Relaxed structures from a DFT study of the reaction SiH2Cl2(g) → SiHCl2* + H* (dissociative adsorption; SiHCl2 goes to the P atom and H to the Si atom) at the two atoms of one dimer (bare Si and bare P) on clean Si(001)-2×1

They can include metastable forms and reference structures, such as a clean host or a free molecule. Learned potentials proposed many of the starting structures, and made any amorphous part.

A slab (Cl2H34PSi112, net moment 1 μB), relaxed in r2SCAN+rVV10 with the first 64 atoms held:
149
Lattice="15.3748 0 0 0 15.3748 0 0 0 25" pbc="T T F"
H 1.922 0.789 6
H 5.766 0.789 6
H 9.609 0.789 6
H 13.453 0.789 6
H 1.922 3.055 6
H 5.766 3.055 6
H 9.609 3.055 6
H 13.453 3.055 6
H 1.922 4.633 6
H 5.766 4.633 6
H 9.609 4.633 6
H 13.453 4.633 6
H 1.922 6.899 6
H 5.766 6.899 6
H 9.609 6.899 6
H 13.453 6.899 6
H 1.922 8.476 6
H 5.766 8.476 6
H 9.609 8.476 6
H 13.453 8.476 6
H 1.922 10.742 6
H 5.766 10.742 6
H 9.609 10.742 6
H 13.453 10.742 6
H 1.922 12.32 6
H 5.766 12.32 6
H 9.609 12.32 6
H 13.453 12.32 6
H 1.922 14.586 6
H 5.766 14.586 6
H 9.609 14.586 6
H 13.453 14.586 6
Si 1.922 1.922 6.968
Si 5.766 1.922 6.968
Si 9.609 1.922 6.968
Si 13.453 1.922 6.968
Si 1.922 5.766 6.968
Si 5.766 5.766 6.968
Si 9.609 5.766 6.968
Si 13.453 5.766 6.968
Si 1.922 9.609 6.968
Si 5.766 9.609 6.968
Si 9.609 9.609 6.968
Si 13.453 9.609 6.968
Si 1.922 13.453 6.968
Si 5.766 13.453 6.968
Si 9.609 13.453 6.968
Si 13.453 13.453 6.968
Si 0 1.922 8.327
Si 3.844 1.922 8.327
Si 7.687 1.922 8.327
Si 11.531 1.922 8.327
Si 0 5.766 8.327
Si 3.844 5.766 8.327
Si 7.687 5.766 8.327
Si 11.531 5.766 8.327
Si 0 9.609 8.327
Si 3.844 9.609 8.327
Si 7.687 9.609 8.327
Si 11.531 9.609 8.327
Si 0 13.453 8.327
Si 3.844 13.453 8.327
Si 7.687 13.453 8.327
Si 11.531 13.453 8.327
Si 3.863 0 9.688
Si 7.628 0.001 9.685
Si 11.549 -0.001 9.685
Si 15.311 0.001 9.684
Si 3.905 3.843 9.681
Si 7.671 3.841 9.683
Si 11.593 3.844 9.682
Si 15.35 3.845 9.689
Si 3.857 7.688 9.686
Si 7.624 7.687 9.673
Si 11.555 7.688 9.677
Si 15.314 7.687 9.678
Si 3.906 11.531 9.683
Si 7.672 11.533 9.684
Si 11.591 11.531 9.685
Si 15.351 11.529 9.691
Si 1.892 -0.002 10.943
Si 1.949 3.841 10.938
Si 9.638 3.833 10.939
Si 1.889 7.685 10.943
Si 9.581 7.686 10.917
Si 1.951 11.529 10.941
Si 9.635 11.538 10.947
Si 9.584 15.373 10.945
Si 5.742 0.001 11.148
Si 13.424 0.002 11.145
Si 5.794 3.841 11.138
Si 5.742 7.687 11.133
Si 13.433 7.686 11.136
Si 5.795 11.537 11.141
Si 13.471 3.853 11.154
Si 13.472 11.523 11.155
Si 9.639 5.768 12.229
Si 9.636 9.601 12.234
Si 1.925 1.922 12.269
Si 9.62 1.916 12.272
Si 1.919 5.759 12.266
Si 1.921 9.608 12.271
Si 1.927 13.45 12.269
Si 9.614 13.456 12.281
Si 5.756 5.769 12.539
Si 5.758 9.606 12.54
Si 5.772 1.925 12.558
Si 13.448 1.926 12.554
Si 13.435 5.782 12.563
Si 13.441 9.592 12.563
Si 5.774 13.454 12.561
Si 13.455 13.453 12.552
Si 7.816 5.795 13.738
Si 0.105 1.816 13.801
Si 7.81 1.813 13.8
Si 3.74 2.034 13.808
Si 11.428 2.056 13.82
Si 3.733 5.656 13.801
Si 11.374 5.777 13.778
Si 0.1 5.875 13.801
Si 0.103 9.497 13.808
Si 7.811 9.585 13.753
Si 11.381 9.588 13.774
Si 3.738 9.716 13.807
Si 3.741 13.345 13.808
Si 11.433 13.343 13.813
Si 0.11 13.556 13.803
Si 7.802 13.579 13.823
Si 2.856 0.002 14.537
Si 0.985 3.847 14.534
Si 2.854 7.686 14.535
Si 0.99 11.526 14.54
Si 8.727 11.569 14.542
Si 10.549 0.012 14.557
Si 8.717 3.818 14.568
Si 8.655 7.688 14.863
P 10.944 7.685 15.023
Si 10.946 3.919 15.246
Si 10.94 11.466 15.201
Si 0.632 0 15.257
Si 8.322 0.017 15.272
Si 3.21 3.848 15.267
Si 0.634 7.683 15.264
Si 3.217 11.529 15.268
Cl 5.602 6.8 16.881
Cl 6.939 3.722 17.098
H 8.286 6.18 17.728
Si 6.934 5.62 17.891
H 6.489 5.512 19.289

A slab (Cl2H34PSi112, net moment 1 μB), relaxed in r2SCAN+rVV10 with the first 64 atoms held:
149
Lattice="15.3748 0 0 0 15.3748 0 0 0 25" pbc="T T F"
H 1.922 0.789 6
H 5.766 0.789 6
H 9.609 0.789 6
H 13.453 0.789 6
H 1.922 3.055 6
H 5.766 3.055 6
H 9.609 3.055 6
H 13.453 3.055 6
H 1.922 4.633 6
H 5.766 4.633 6
H 9.609 4.633 6
H 13.453 4.633 6
H 1.922 6.899 6
H 5.766 6.899 6
H 9.609 6.899 6
H 13.453 6.899 6
H 1.922 8.476 6
H 5.766 8.476 6
H 9.609 8.476 6
H 13.453 8.476 6
H 1.922 10.742 6
H 5.766 10.742 6
H 9.609 10.742 6
H 13.453 10.742 6
H 1.922 12.32 6
H 5.766 12.32 6
H 9.609 12.32 6
H 13.453 12.32 6
H 1.922 14.586 6
H 5.766 14.586 6
H 9.609 14.586 6
H 13.453 14.586 6
Si 1.922 1.922 6.968
Si 5.766 1.922 6.968
Si 9.609 1.922 6.968
Si 13.453 1.922 6.968
Si 1.922 5.766 6.968
Si 5.766 5.766 6.968
Si 9.609 5.766 6.968
Si 13.453 5.766 6.968
Si 1.922 9.609 6.968
Si 5.766 9.609 6.968
Si 9.609 9.609 6.968
Si 13.453 9.609 6.968
Si 1.922 13.453 6.968
Si 5.766 13.453 6.968
Si 9.609 13.453 6.968
Si 13.453 13.453 6.968
Si 0 1.922 8.327
Si 3.844 1.922 8.327
Si 7.687 1.922 8.327
Si 11.531 1.922 8.327
Si 0 5.766 8.327
Si 3.844 5.766 8.327
Si 7.687 5.766 8.327
Si 11.531 5.766 8.327
Si 0 9.609 8.327
Si 3.844 9.609 8.327
Si 7.687 9.609 8.327
Si 11.531 9.609 8.327
Si 0 13.453 8.327
Si 3.844 13.453 8.327
Si 7.687 13.453 8.327
Si 11.531 13.453 8.327
Si 3.865 0 9.689
Si 7.629 0 9.687
Si 11.547 -0.001 9.686
Si 15.312 0 9.683
Si 3.905 3.843 9.683
Si 7.669 3.841 9.685
Si 11.589 3.844 9.686
Si 15.349 3.845 9.689
Si 3.858 7.687 9.686
Si 7.623 7.687 9.671
Si 11.558 7.686 9.674
Si 15.316 7.688 9.676
Si 3.905 11.532 9.683
Si 7.67 11.534 9.684
Si 11.592 11.531 9.684
Si 15.352 11.529 9.69
Si 1.893 0.001 10.942
Si 1.947 3.844 10.938
Si 9.632 3.832 10.948
Si 1.89 7.69 10.942
Si 9.584 7.678 10.909
Si 1.95 11.532 10.942
Si 9.635 11.538 10.944
Si 9.583 15.369 10.95
Si 13.425 0 11.142
Si 5.794 3.84 11.142
Si 5.743 7.689 11.134
Si 13.436 7.686 11.132
Si 5.794 11.536 11.141
Si 5.744 0 11.15
Si 13.47 3.853 11.155
Si 13.472 11.522 11.154
Si 9.631 5.769 12.236
Si 9.642 9.594 12.219
Si 1.926 1.925 12.267
Si 9.616 1.913 12.279
Si 1.916 5.764 12.264
Si 1.922 9.612 12.271
Si 1.925 13.455 12.269
Si 9.616 13.451 12.287
Si 5.755 5.771 12.541
Si 5.757 9.608 12.541
Si 5.774 1.924 12.563
Si 13.455 1.922 12.552
Si 13.441 5.785 12.562
Si 13.442 9.588 12.561
Si 5.775 13.452 12.564
Si 13.453 13.453 12.551
Si 7.822 9.591 13.731
Si 0.11 1.818 13.802
Si 7.807 1.804 13.82
Si 3.739 2.037 13.807
Si 11.435 2.035 13.812
Si 3.728 5.662 13.794
Si 7.807 5.793 13.76
Si 11.379 5.787 13.772
Si 0.103 5.88 13.807
Si 0.103 9.494 13.806
Si 11.38 9.587 13.767
Si 3.737 9.721 13.807
Si 3.739 13.35 13.808
Si 11.437 13.331 13.818
Si 0.106 13.562 13.799
Si 7.803 13.571 13.829
Si 2.856 0.006 14.539
Si 8.729 3.814 14.547
Si 0.989 3.851 14.536
Si 2.857 7.693 14.541
Si 0.978 11.528 14.53
Si 8.74 11.564 14.542
Si 10.553 15.37 14.564
Si 8.657 7.697 14.852
P 10.944 7.689 15.023
Si 10.944 3.912 15.203
Si 10.955 11.455 15.216
Si 0.631 0.002 15.256
Si 8.326 0.003 15.284
Si 3.214 3.855 15.264
Si 0.634 7.688 15.274
Si 3.198 11.534 15.259
Cl 5.433 7.357 16.814
Cl 6.473 10.523 17.192
Si 6.479 8.653 18.016
H 7.868 8.173 18.105
H 5.79 8.719 19.315

A slab (Cl2H34PSi112, net moment 1 μB), relaxed in r2SCAN+rVV10 with the first 64 atoms held:
149
Lattice="15.3748 0 0 0 15.3748 0 0 0 25" pbc="T T F"
H 1.922 0.789 6
H 5.766 0.789 6
H 9.609 0.789 6
H 13.453 0.789 6
H 1.922 3.055 6
H 5.766 3.055 6
H 9.609 3.055 6
H 13.453 3.055 6
H 1.922 4.633 6
H 5.766 4.633 6
H 9.609 4.633 6
H 13.453 4.633 6
H 1.922 6.899 6
H 5.766 6.899 6
H 9.609 6.899 6
H 13.453 6.899 6
H 1.922 8.476 6
H 5.766 8.476 6
H 9.609 8.476 6
H 13.453 8.476 6
H 1.922 10.742 6
H 5.766 10.742 6
H 9.609 10.742 6
H 13.453 10.742 6
H 1.922 12.32 6
H 5.766 12.32 6
H 9.609 12.32 6
H 13.453 12.32 6
H 1.922 14.586 6
H 5.766 14.586 6
H 9.609 14.586 6
H 13.453 14.586 6
Si 1.922 1.922 6.968
Si 5.766 1.922 6.968
Si 9.609 1.922 6.968
Si 13.453 1.922 6.968
Si 1.922 5.766 6.968
Si 5.766 5.766 6.968
Si 9.609 5.766 6.968
Si 13.453 5.766 6.968
Si 1.922 9.609 6.968
Si 5.766 9.609 6.968
Si 9.609 9.609 6.968
Si 13.453 9.609 6.968
Si 1.922 13.453 6.968
Si 5.766 13.453 6.968
Si 9.609 13.453 6.968
Si 13.453 13.453 6.968
Si 0 1.922 8.327
Si 3.844 1.922 8.327
Si 7.687 1.922 8.327
Si 11.531 1.922 8.327
Si 0 5.766 8.327
Si 3.844 5.766 8.327
Si 7.687 5.766 8.327
Si 11.531 5.766 8.327
Si 0 9.609 8.327
Si 3.844 9.609 8.327
Si 7.687 9.609 8.327
Si 11.531 9.609 8.327
Si 0 13.453 8.327
Si 3.844 13.453 8.327
Si 7.687 13.453 8.327
Si 11.531 13.453 8.327
Si 3.863 0 9.688
Si 7.627 0 9.686
Si 11.546 0 9.686
Si 15.31 0 9.681
Si 3.905 3.843 9.683
Si 7.671 3.841 9.685
Si 11.592 3.843 9.684
Si 15.352 3.846 9.691
Si 3.859 7.687 9.686
Si 7.623 7.687 9.672
Si 11.556 7.688 9.677
Si 15.315 7.687 9.678
Si 3.905 11.532 9.682
Si 7.671 11.534 9.685
Si 11.59 11.531 9.685
Si 15.348 11.53 9.688
Si 1.891 0 10.939
Si 9.58 0.002 10.949
Si 1.951 3.847 10.943
Si 9.638 3.838 10.944
Si 1.89 7.685 10.943
Si 9.581 7.691 10.914
Si 1.947 11.534 10.936
Si 9.635 11.538 10.946
Si 5.743 -0.001 11.149
Si 13.423 -0.001 11.141
Si 5.794 3.839 11.141
Si 5.743 7.685 11.135
Si 13.435 7.687 11.134
Si 5.794 11.533 11.14
Si 13.473 3.854 11.154
Si 13.471 11.521 11.154
Si 9.638 5.776 12.227
Si 9.633 9.603 12.235
Si 1.922 1.922 12.264
Si 9.613 1.922 12.281
Si 1.925 5.766 12.278
Si 1.916 9.613 12.261
Si 1.923 13.453 12.267
Si 9.615 13.457 12.279
Si 13.452 1.922 12.55
Si 5.758 5.766 12.543
Si 5.757 9.604 12.54
Si 5.772 1.922 12.561
Si 13.441 5.785 12.563
Si 13.441 9.59 12.564
Si 5.772 13.45 12.56
Si 13.455 13.452 12.55
Si 7.817 5.789 13.741
Si 0.106 1.811 13.798
Si 7.801 1.806 13.824
Si 3.736 2.024 13.802
Si 11.434 2.045 13.814
Si 3.742 5.654 13.817
Si 11.378 5.787 13.772
Si 0.102 5.881 13.809
Si 0.105 9.494 13.805
Si 7.809 9.578 13.755
Si 11.378 9.585 13.774
Si 3.728 9.713 13.788
Si 3.739 13.339 13.805
Si 11.435 13.336 13.812
Si 0.108 13.557 13.803
Si 7.802 13.568 13.819
Si 0.98 3.845 14.529
Si 8.731 3.814 14.545
Si 2.864 7.684 14.549
Si 0.99 11.525 14.534
Si 8.728 11.559 14.542
Si 2.852 15.369 14.535
Si 10.553 0.003 14.558
Si 8.65 7.681 14.865
P 10.937 7.686 15.026
Si 10.946 3.917 15.212
Si 10.942 11.462 15.203
Si 3.2 3.835 15.259
Si 0.637 7.688 15.273
Si 3.216 11.521 15.261
Si 0.629 15.373 15.26
Si 8.327 15.373 15.275
Cl 5.47 8.5 16.895
Cl 6.234 5.253 17.159
Si 6.441 7.092 18.029
H 7.871 7.438 18.088
H 5.791 7.055 19.349
